Relaxed structures from a DFT study of an O vacancy in a stack of amorphous Al2O3 between W(110) electrodes with 6.2 more O per nm²

They can include metastable forms and reference structures, such as a clean host or a free molecule. Learned potentials proposed many of the starting structures, and made any amorphous part.

A periodic cell (Al66O112W80), relaxed in r2SCAN:
258
Lattice="10.3903 0 0 -0.9665 10.9352 0 0.2203 -0.4904 27.9733" pbc="T T T"
W 0.644 0.229 0.001
W 5.036 9.615 0.022
W 3.141 2.229 0.1
W 0.493 2.8 0.079
W 5.661 4.165 0.084
W 5.195 6.955 0.059
W 2.649 7.628 0.066
W 4.599 0.481 2.202
W 1.959 1.162 2.234
W 9.648 1.873 2.183
W 7.031 2.528 2.215
W 4.34 3.226 2.237
W 1.687 3.933 2.205
W 9.418 4.605 2.179
W 6.764 5.258 2.211
W 1.444 6.644 2.196
W 9.2 7.327 2.178
W 6.529 7.993 2.165
W 1.211 9.379 2.178
W 8.939 10.051 2.164
W 6.264 10.718 2.164
W 4.099 5.946 2.26
W 3.86 8.687 2.256
W 0.719 0.153 4.423
W 8.459 0.836 4.443
W 0.234 5.616 4.445
W 7.976 6.295 4.432
W -0.005 8.356 4.429
W 7.731 9.039 4.403
W 5.071 9.717 4.434
W 5.787 1.524 4.464
W 3.139 2.195 4.47
W 0.481 2.889 4.458
W 8.205 3.579 4.457
W 5.564 4.249 4.487
W 2.903 4.929 4.478
W 5.316 6.973 4.466
W 2.645 7.67 4.463
W 2.405 10.406 4.471
W 9.208 7.335 6.635
W 6.529 8.013 6.628
W 6.278 10.773 6.63
W 4.599 0.506 6.731
W 1.928 1.166 6.747
W 9.642 1.875 6.673
W 7.007 2.575 6.709
W 4.332 3.246 6.742
W 1.666 3.918 6.715
W 9.43 4.611 6.726
W 4.11 5.951 6.745
W 1.46 6.623 6.684
W 3.839 8.707 6.693
W 1.217 9.407 6.695
W 8.942 10.093 6.66
W 6.78 5.279 6.757
W 7.818 9.094 8.741
W 3.104 2.19 8.831
W 5.367 7.168 8.826
W -0.011 8.294 8.757
W 5.251 9.749 8.787
W 8.409 0.971 8.901
W 5.711 1.571 8.919
W 0.394 2.814 8.946
W 0.19 5.746 8.948
W 7.976 6.431 8.888
W 2.656 7.714 8.863
W 0.691 0.183 9.017
W 8.163 3.611 9.008
W 2.837 4.924 9.014
W 5.538 4.178 9.056
W 2.394 10.326 9.093
O 6.758 0.445 10.247
O 1.977 3.271 10.212
O 9.306 9.436 10.195
O 9.852 4.1 10.304
O 9.993 1.304 10.446
O 6.663 6.436 10.393
O 1.993 -0.177 10.538
O 4.204 1.194 10.456
O 4.193 4.719 10.512
O 1.609 5.664 10.539
O 6.992 3.776 10.624
O 2.67 8.863 10.826
Al 4.386 8.351 10.966
Al 0.813 4.281 11.509
Al 6.897 -0.007 11.928
Al 1.232 9.583 11.87
Al 8.765 9.557 11.887
Al 4.267 5.318 12.124
O 4.93 6.979 12.149
O 8.263 7.926 12.139
O 8.591 -0.109 12.184
Al 4.094 1.123 12.238
Al 6.853 6.795 12.182
O 5.241 9.351 12.188
Al 9.774 1.416 12.321
Al 7.292 3.911 12.418
O 0.737 2.734 12.523
O 0.738 7.948 12.485
O 8.342 2.473 12.688
O 5.524 4.328 12.744
O 8.038 5.522 12.666
O 0.396 5.5 12.779
Al 9.498 6.727 12.786
O -0.314 10.328 12.799
O 2.384 10.556 12.899
O 5.779 0.913 12.986
O 3.553 2.603 13.102
Al 1.77 6.708 13.237
O 3.011 5.414 13.354
Al 5.024 8.309 13.644
Al 1.908 2.643 13.807
O 3.264 8.104 13.839
O 6.449 7.299 14.051
O 9.763 1.059 14.213
Al 5.044 3.376 14.181
O 6.914 3.499 14.385
Al 2.45 9.54 14.386
Al 8.383 2.15 14.5
O 9.308 7.366 14.493
Al 0.666 -0.098 14.692
Al 5.783 0.436 14.77
O 1.969 1.151 14.777
O 5.438 9.663 14.82
O 1.537 6.626 15.041
O 0.826 9.333 15.017
O 4.786 1.922 15.208
O 1.684 3.791 15.159
O 9.171 3.543 15.347
Al 2.724 5.249 15.302
Al 7.725 7.395 15.251
O 4.415 4.471 15.515
O 7.249 1.163 15.637
Al 0.287 7.728 15.565
O 3.285 10.538 15.553
Al 7.709 4.42 15.684
Al 3.359 1.082 15.836
Al 0.25 3.757 16.254
O 7.918 6.019 16.33
O 7.453 8.784 16.337
Al 5.78 9.296 16.52
O 0.275 -0.251 16.569
O 6.8 3.626 16.929
Al 5.106 4.082 17.144
O 2.776 5.573 17.115
O -0.565 7.891 17.137
Al 6.682 1.865 17.201
O 0.157 5.259 17.162
O 4.645 8.185 17.263
O 2.671 1.034 17.442
O 0.303 2.506 17.372
Al 8.813 9.364 17.389
Al 0.866 0.976 17.74
O 4.983 2.297 17.722
O 5.379 10.558 17.796
Al 9.149 6.275 17.896
Al 3.866 6.729 17.965
O 5.303 5.602 18.061
O 2.436 8.447 18.393
Al 1.505 5.418 18.452
Al 3.942 9.407 18.59
Al 3.823 1.432 18.697
O 7.742 1.79 18.674
O 8.101 10.238 18.657
O 8.372 4.831 18.799
O 7.801 7.136 19.01
Al 7.636 0.057 19.102
Al 6.681 5.587 19.221
O 0.269 6.535 19.247
Al 7.937 3.323 19.546
O 3.03 6.151 19.467
Al 1.056 8.164 19.452
O 4.263 -0.046 19.553
O 1.091 1.183 19.557
O 0.972 4.17 19.669
O 3.438 2.701 19.84
O 6.211 3.775 19.752
O -0.058 9.407 19.757
O 4.656 8.399 19.942
Al 1.693 2.697 20.253
O 6.982 -0.204 20.637
Al 1.009 -0.149 20.744
Al -0.206 5.232 20.666
Al 3.428 7.304 20.732
Al 7.878 7.29 20.783
Al 4.893 3.298 20.918
O 6.489 6.143 20.962
O 8.908 3.816 21.081
O 1.814 7.957 21.085
Al 5.58 9.216 21.302
Al 4.203 0.115 21.37
O 9.376 6.692 21.477
O 3.919 4.596 21.744
O 2.466 0.177 21.781
O 4.914 1.7 21.797
O 7.29 8.616 21.816
O 10.349 0.483 22.025
O 1.677 2.766 22.035
O 1.03 5.495 21.969
O 4.347 7.167 22.245
O 4.045 9.683 22.164
O 6.164 3.868 22.281
Al 5.367 5.626 22.364
Al 0.711 7.279 22.351
Al 7.876 3.64 22.508
Al 2.297 4.399 22.455
O 7.648 1.88 22.713
Al 9.084 0.995 23.097
Al 1.567 1.171 23.11
O -0.174 8.667 23.151
Al 8.427 8.951 23.226
Al 5.899 2.062 23.257
Al 3.621 8.417 23.476
O 2.107 7.225 23.679
O 7.528 10.434 23.89
O 3.067 1.63 24.14
O 10.167 2.102 24.13
O 5.86 5.868 24.062
O 5.71 0.523 24.213
O 8.021 3.959 24.233
O 2.513 4.522 24.191
O 8.093 7.752 24.443
O 5.299 8.642 24.359
O 2.54 9.643 24.374
O 1.018 -0.033 24.468
O 5.264 3.165 24.563
O -0.148 5.336 24.662
Al 0.792 9.232 24.764
Al 5.936 10.28 24.802
Al 4.045 0.313 24.862
Al 3.507 3.222 24.892
Al 1.539 6.023 24.92
Al 9.619 3.666 24.976
Al 6.45 7.282 24.99
Al 6.439 4.501 25.226
Al 9.191 6.677 25.504
O 0.397 7.578 25.545
Al 10.32 0.799 25.673
O 7.571 5.852 25.887
O 8.703 1.576 26.191
O 2.877 3.028 26.491
O 5.115 4.896 26.549
O 8.725 10.134 26.527
O 6.872 -0.348 26.568
O 4.23 0.494 26.609
O -0.118 3.561 26.626
O 2.171 5.737 26.574
O 1.024 9.648 26.621
O 6.305 7.937 26.671
W 0.233 7.846 27.785
W 8.584 0.323 27.879
W 5.915 1.009 27.942
W 8.321 2.94 27.85
W 3.187 4.444 27.924
W 8.182 5.754 27.936
W 8.102 8.443 27.933
W 0.376 5.183 27.962
W 2.639 9.764 27.951

A periodic cell (Al66O112W80, net moment 1 μB), relaxed in r2SCAN:
258
Lattice="10.3903 0 0 -0.9665 10.9352 0 0.2203 -0.4904 27.9733" pbc="T T T"
W 0.167 5.75 -0.002
W 5.205 6.992 0.04
W 5.039 9.643 0.008
W 3.149 2.259 0.124
W 0.525 2.877 0.067
W 5.661 4.201 0.08
W 2.657 7.671 0.068
W 6.541 8.027 2.146
W 8.954 10.095 2.13
W 6.278 10.75 2.146
W 4.608 0.509 2.199
W 1.963 1.197 2.229
W 9.654 1.909 2.18
W 7.038 2.559 2.211
W 4.345 3.26 2.24
W 1.687 3.961 2.197
W 9.419 4.642 2.171
W 6.774 5.289 2.196
W 1.45 6.681 2.196
W 9.207 7.365 2.167
W 3.871 8.717 2.25
W 1.217 9.414 2.17
W 4.109 5.978 2.256
W 0.724 0.174 4.418
W 8.469 0.86 4.429
W 0.239 5.64 4.439
W 7.982 6.32 4.424
W -0.002 8.384 4.421
W 7.738 9.063 4.391
W 5.082 9.742 4.425
W 5.795 1.548 4.46
W 3.143 2.219 4.467
W 0.488 2.913 4.455
W 8.21 3.604 4.452
W 5.571 4.272 4.484
W 2.91 4.955 4.479
W 5.325 6.997 4.458
W 2.65 7.696 4.459
W 2.41 10.43 4.466
W 9.213 7.351 6.629
W 6.536 8.032 6.622
W 6.282 10.79 6.626
W 4.605 0.523 6.729
W 1.934 1.183 6.745
W 9.645 1.89 6.67
W 7.013 2.59 6.707
W 4.338 3.263 6.745
W 1.671 3.935 6.717
W 9.434 4.626 6.722
W 4.115 5.966 6.741
W 1.464 6.64 6.679
W 3.844 8.725 6.688
W 1.22 9.424 6.691
W 8.948 10.112 6.654
W 6.786 5.296 6.751
W 7.82 9.102 8.739
W 3.108 2.198 8.833
W 5.372 7.179 8.819
W -0.007 8.301 8.751
W 5.256 9.76 8.785
W 8.413 0.974 8.901
W 5.717 1.581 8.925
W 0.397 2.817 8.947
W 7.978 6.437 8.883
W 2.663 7.725 8.851
W 0.695 0.186 9.02
W 8.171 3.622 9.008
W 2.84 4.94 9.017
W 0.197 5.752 8.955
W 5.544 4.196 9.057
W 2.394 10.339 9.093
O 1.978 3.269 10.217
O 9.308 9.432 10.196
O 6.761 0.448 10.253
O 9.855 4.096 10.308
O 9.986 1.294 10.445
O 6.655 6.417 10.384
O 1.994 -0.173 10.544
O 4.206 1.19 10.457
O 4.19 4.718 10.511
O 1.598 5.656 10.543
O 6.994 3.752 10.624
O 2.67 8.865 10.82
Al 4.38 8.334 10.967
Al 0.817 4.261 11.52
Al 6.892 -0.031 11.929
Al 8.764 9.528 11.892
Al 1.222 9.57 11.869
Al 4.261 5.29 12.134
O 8.265 7.894 12.136
O 8.586 -0.141 12.184
Al 4.083 1.091 12.239
Al 6.851 6.765 12.181
O 4.927 6.952 12.151
O 5.237 9.324 12.193
Al 9.779 1.374 12.33
Al 7.287 3.873 12.422
O 0.735 2.698 12.529
O 0.736 7.935 12.496
O 8.345 2.433 12.692
O 5.511 4.28 12.736
O 8.032 5.488 12.664
O 0.397 5.481 12.789
Al 9.495 6.698 12.794
O -0.323 10.317 12.801
O 2.368 10.533 12.911
O 5.765 0.876 12.992
O 3.54 2.558 13.118
O 2.995 5.386 13.349
Al 1.775 6.7 13.253
Al 5.011 8.267 13.644
Al 1.895 2.588 13.824
O 3.239 8.077 13.822
O 6.447 7.261 14.052
O 9.749 1.015 14.235
Al 5.032 3.325 14.176
O 6.91 3.454 14.369
Al 2.417 9.506 14.392
Al 8.361 2.098 14.505
O 9.306 7.327 14.5
Al 0.64 -0.134 14.748
Al 5.755 0.375 14.772
O 1.952 1.111 14.826
O 5.412 9.602 14.836
O 0.795 9.301 15.046
O 1.545 6.599 15.069
O 4.773 1.877 15.229
O 1.654 3.752 15.151
Al 2.701 5.198 15.302
Al 7.723 7.346 15.262
O 9.141 3.459 15.407
O 4.39 4.441 15.479
O 7.21 1.113 15.627
Al 0.274 7.683 15.593
O 3.26 10.493 15.562
Al 7.688 4.376 15.683
Al 3.345 1.036 15.889
Al 0.244 3.683 16.277
O 7.926 5.963 16.331
O 7.438 8.722 16.351
Al 5.749 9.186 16.529
O -0.745 10.632 16.646
O 6.702 3.631 16.884
Al 6.597 1.898 17.126
Al 5.013 4.071 17.133
O 2.802 5.436 17.145
O 0.167 5.189 17.175
O -0.58 7.811 17.159
O 4.618 8.059 17.234
O 0.387 2.448 17.402
O 2.665 0.919 17.508
Al 8.796 9.274 17.456
O 4.904 2.285 17.717
Al 0.868 0.9 17.818
O 5.262 10.419 17.822
Al 9.14 6.158 17.922
Al 3.878 6.633 17.982
O 5.298 5.509 18.139
O 2.398 8.39 18.333
O 7.641 1.677 18.546
Al 1.497 5.336 18.477
Al 3.866 9.351 18.566
Al 3.811 1.396 18.743
O 7.935 10.019 18.72
O 8.375 4.638 18.79
Al 7.522 -0.027 19.027
O 7.827 6.977 19.038
Al 6.724 5.408 19.255
O 0.263 6.47 19.253
Al 1.026 8.113 19.39
O 3.008 6.119 19.479
O 4.235 -0.077 19.623
Al 8.003 3.114 19.636
O -0.02 9.439 19.569
O 0.968 1.149 19.655
O 0.968 4.127 19.721
O 6.247 3.628 19.82
O 3.406 2.649 19.893
O 4.612 8.4 19.918
Al 1.659 2.645 20.318
O 7.089 -0.278 20.745
Al -0.2 5.218 20.719
Al 3.397 7.286 20.724
Al 0.893 -0.27 20.769
Al 7.856 7.229 20.812
Al 4.892 3.259 20.964
O 6.499 6.05 20.967
O 1.791 7.972 21.041
O 8.934 3.896 21.187
Al 4.023 0.117 21.438
Al 5.474 9.033 21.383
O 9.408 6.732 21.473
Al 8.349 0.649 21.64
O 9.858 -0.25 21.847
O 3.941 4.617 21.76
O 7.195 8.533 21.847
O 2.265 0.223 21.863
O 4.832 1.671 21.864
O 1.068 5.518 21.983
O 1.68 2.787 22.091
O 4.443 7.258 22.186
O 3.962 9.706 22.162
Al 0.717 7.287 22.335
O 6.169 3.82 22.354
Al 5.406 5.611 22.37
Al 2.319 4.416 22.482
Al 7.908 3.539 22.567
O 7.573 1.784 22.714
O -0.102 8.651 23.149
Al 8.503 9.162 23.117
Al 1.512 1.357 23.347
Al 5.852 2.072 23.306
Al 3.604 8.45 23.502
O 2.188 7.219 23.658
O 5.897 5.898 24.055
O 7.551 10.489 24.071
O 5.678 0.527 24.245
O 3.069 1.659 24.244
O 0.01 2.186 24.159
O 2.546 4.545 24.22
O 8.061 3.897 24.279
O 5.291 8.682 24.333
O 0.91 -0.063 24.389
O 8.146 7.844 24.36
O 2.518 9.671 24.392
O 5.262 3.18 24.629
O -0.11 5.365 24.658
Al 0.764 9.274 24.742
Al 5.931 10.312 24.822
Al 4.039 0.32 24.909
Al 9.72 3.649 24.945
Al 1.572 6.058 24.918
Al 6.51 7.353 24.922
Al 3.516 3.262 24.978
Al 9.752 0.606 25.083
Al 6.481 4.528 25.228
Al 9.215 6.74 25.405
O 0.434 7.615 25.536
O 7.628 5.899 25.847
O 8.659 1.624 26.138
O 2.768 3.047 26.543
O 5.117 4.927 26.539
O 8.753 10.237 26.506
O 6.865 -0.312 26.587
O 4.242 0.53 26.642
O 2.174 5.77 26.586
O 6.314 7.969 26.63
O 1.017 9.727 26.605
O 10.208 3.619 26.671
W 8.62 0.396 27.849
W 8.34 2.975 27.834
W 0.23 7.888 27.758
W 3.199 4.497 27.935
W 8.193 5.806 27.905
W 8.097 8.466 27.911
W 2.63 9.797 27.95
W 0.854 -0.199 27.955
W 5.93 1.046 27.953

A periodic cell (Al66O112W80), relaxed in HSE06:
258
Lattice="10.3903 0 0 -0.9665 10.9352 0 0.2203 -0.4904 27.9733" pbc="T T T"
W 0.165 5.719 0.01
W 5.042 9.633 0.019
W 3.148 2.257 0.124
W 0.468 2.839 0.083
W 5.67 4.205 0.079
W 5.21 6.986 0.052
W 2.654 7.651 0.08
W 8.942 10.082 2.146
W 4.604 0.504 2.199
W 1.96 1.192 2.224
W 9.651 1.907 2.171
W 7.036 2.555 2.212
W 4.343 3.253 2.239
W 1.688 3.963 2.207
W 9.419 4.643 2.18
W 6.769 5.283 2.199
W 1.449 6.673 2.207
W 9.201 7.362 2.177
W 6.531 8.019 2.159
W 1.213 9.413 2.174
W 6.268 10.743 2.153
W 4.106 5.969 2.258
W 3.865 8.709 2.253
W 0.716 0.174 4.412
W 8.461 0.855 4.438
W 0.234 5.638 4.444
W 7.978 6.317 4.429
W -0.005 8.379 4.426
W 7.732 9.061 4.394
W 5.075 9.739 4.424
W 5.789 1.546 4.458
W 3.14 2.215 4.463
W 0.481 2.911 4.455
W 8.203 3.601 4.451
W 5.567 4.269 4.485
W 2.905 4.948 4.478
W 5.319 6.992 4.46
W 2.646 7.694 4.458
W 2.404 10.428 4.464
W 9.212 7.354 6.627
W 6.53 8.03 6.618
W 6.277 10.788 6.62
W 4.601 0.521 6.72
W 1.93 1.181 6.742
W 9.639 1.891 6.664
W 7.006 2.591 6.702
W 4.33 3.262 6.742
W 1.664 3.937 6.706
W 9.428 4.628 6.726
W 4.109 5.969 6.74
W 1.462 6.638 6.677
W 3.837 8.727 6.684
W 1.215 9.424 6.682
W 8.942 10.11 6.651
W 6.782 5.298 6.754
W -0.011 8.309 8.742
W 7.823 9.099 8.725
W 3.099 2.2 8.816
W 5.371 7.189 8.81
W 2.659 7.743 8.839
W 5.254 9.757 8.779
W 8.398 0.987 8.893
W 5.704 1.566 8.906
W 0.39 2.823 8.938
W 0.2 5.758 8.94
W 7.968 6.459 8.884
W 0.685 0.189 9.009
W 8.156 3.603 9
W 2.833 4.924 9.022
W 5.535 4.181 9.057
W 2.391 10.342 9.096
O 6.746 0.44 10.233
O 1.971 3.28 10.193
O 9.305 9.446 10.173
O 9.837 4.105 10.278
O 4.193 1.179 10.438
O 9.984 1.313 10.427
O 6.659 6.446 10.375
O 1.982 -0.178 10.528
O 4.188 4.72 10.511
O 1.589 5.649 10.532
O 6.99 3.801 10.612
O 2.672 8.879 10.805
Al 4.381 8.338 10.96
Al 0.796 4.275 11.493
Al 6.88 -0.026 11.911
Al 1.219 9.573 11.851
Al 8.756 9.557 11.865
Al 4.267 5.298 12.13
O 8.263 7.924 12.131
O 8.577 -0.112 12.162
Al 4.078 1.097 12.225
Al 6.846 6.804 12.168
O 4.93 6.96 12.153
O 5.235 9.331 12.195
Al 9.75 1.409 12.312
Al 7.274 3.906 12.406
O 0.718 2.722 12.517
O 0.74 7.945 12.495
O 8.318 2.465 12.699
O 8.012 5.519 12.662
O 5.505 4.28 12.751
O 0.38 5.494 12.768
Al 9.484 6.719 12.779
O -0.332 10.319 12.794
O 2.359 10.543 12.897
O 5.76 0.88 12.992
O 3.531 2.563 13.105
Al 1.759 6.692 13.235
O 3.002 5.399 13.357
Al 5.01 8.293 13.65
Al 1.886 2.608 13.803
O 3.248 8.091 13.835
O 6.442 7.297 14.052
O 9.727 1.028 14.215
Al 5.018 3.329 14.185
O 6.889 3.462 14.41
Al 2.413 9.517 14.372
Al 8.343 2.114 14.507
O 9.29 7.339 14.489
Al 0.633 -0.118 14.705
Al 5.745 0.401 14.78
O 1.935 1.131 14.806
O 5.413 9.635 14.85
O 1.523 6.607 15.04
O 0.791 9.319 15.028
O 1.651 3.765 15.145
O 4.747 1.882 15.223
Al 2.696 5.215 15.294
Al 7.712 7.359 15.255
O 9.14 3.47 15.397
O 4.383 4.423 15.518
Al 0.265 7.703 15.555
O 3.248 10.502 15.555
O 7.207 1.119 15.678
Al 7.688 4.365 15.712
Al 3.324 1.04 15.865
Al 0.24 3.694 16.264
O 7.904 5.971 16.323
O 7.442 8.739 16.355
Al 5.771 9.247 16.541
O 0.234 -0.284 16.618
O 6.773 3.577 16.96
Al 5.072 4.034 17.14
O 2.75 5.525 17.114
O -0.58 7.832 17.131
Al 6.658 1.828 17.239
O 0.14 5.193 17.172
O 4.636 8.135 17.264
O 0.357 2.459 17.391
Al 8.805 9.303 17.429
O 2.661 0.954 17.495
O 4.954 2.245 17.737
Al 0.858 0.918 17.8
Al 9.138 6.213 17.892
O 5.338 10.474 17.884
Al 3.831 6.693 17.955
O 5.275 5.553 18.053
O 2.45 8.351 18.371
Al 1.488 5.354 18.451
Al 3.907 9.355 18.593
Al 3.814 1.385 18.736
O 8.016 10.103 18.707
O 7.673 1.693 18.764
O 8.34 4.755 18.778
O 7.806 7.061 19.005
Al 7.58 -0.055 19.159
Al 6.667 5.525 19.191
O 0.266 6.483 19.239
Al 1.058 8.106 19.418
O 3.027 6.092 19.468
O 4.245 -0.087 19.617
O 0.962 1.161 19.641
Al 7.905 3.278 19.573
O 0.034 9.438 19.597
O 0.969 4.127 19.691
O 6.178 3.715 19.76
O 3.407 2.648 19.873
O 4.633 8.382 19.929
Al 1.665 2.648 20.302
Al -0.189 5.187 20.683
Al 3.414 7.251 20.716
Al 0.889 -0.251 20.766
Al 7.877 7.197 20.781
O 7.148 -0.349 20.854
Al 4.877 3.27 20.945
O 6.491 6.058 20.927
O 8.905 3.752 21.075
O 1.808 7.919 21.061
Al 4.036 0.1 21.44
Al 5.47 8.931 21.431
O 9.393 6.645 21.46
O 9.885 -0.222 21.844
O 4.841 1.667 21.829
O 3.945 4.616 21.767
O 7.236 8.457 21.834
O 2.279 0.226 21.854
O 1.053 5.471 21.977
O 1.678 2.78 22.074
Al 8.237 0.238 22.175
O 4.479 7.252 22.174
O 3.961 9.676 22.17
O 6.189 3.811 22.3
Al 5.435 5.59 22.365
Al 0.737 7.236 22.357
Al 7.918 3.5 22.525
Al 2.324 4.401 22.497
O 7.562 1.772 22.602
Al 8.505 9.026 23.145
O -0.107 8.599 23.16
Al 1.551 1.354 23.342
Al 5.85 2.055 23.28
Al 3.587 8.428 23.52
O 2.195 7.189 23.649
O 7.266 10.302 23.729
O 5.94 5.858 24.044
O 5.67 0.508 24.228
O 3.114 1.666 24.222
O 8.118 3.869 24.22
O 2.573 4.549 24.221
O 0.204 2.26 24.307
O 0.95 -0.06 24.412
O 8.145 7.825 24.428
O 5.22 8.594 24.393
O 2.513 9.659 24.397
O 5.301 3.175 24.595
O -0.094 5.385 24.669
Al 0.769 9.256 24.765
Al 5.865 10.236 24.823
Al 4.035 0.313 24.916
Al 1.583 6.059 24.947
Al 3.56 3.273 24.971
Al 9.748 3.692 24.958
Al 6.509 7.292 24.969
Al 6.518 4.487 25.258
Al 9.238 6.738 25.486
O 0.47 7.599 25.549
Al 10.286 0.877 25.575
O 7.64 5.871 25.857
O 8.698 1.604 26.164
O 2.857 3.06 26.536
O 5.125 4.93 26.542
O 8.709 10.172 26.512
O 6.858 -0.331 26.574
O 2.184 5.754 26.604
O 1.012 9.687 26.625
O 4.237 0.513 26.651
O 10.171 3.631 26.697
O 6.32 7.953 26.66
W 8.584 0.366 27.841
W 8.322 2.948 27.83
W 0.252 7.892 27.79
W 0.835 -0.208 27.937
W 5.912 1.031 27.946
W 3.193 4.479 27.945
W 8.198 5.816 27.929
W 8.111 8.479 27.913
W 2.632 9.785 27.957
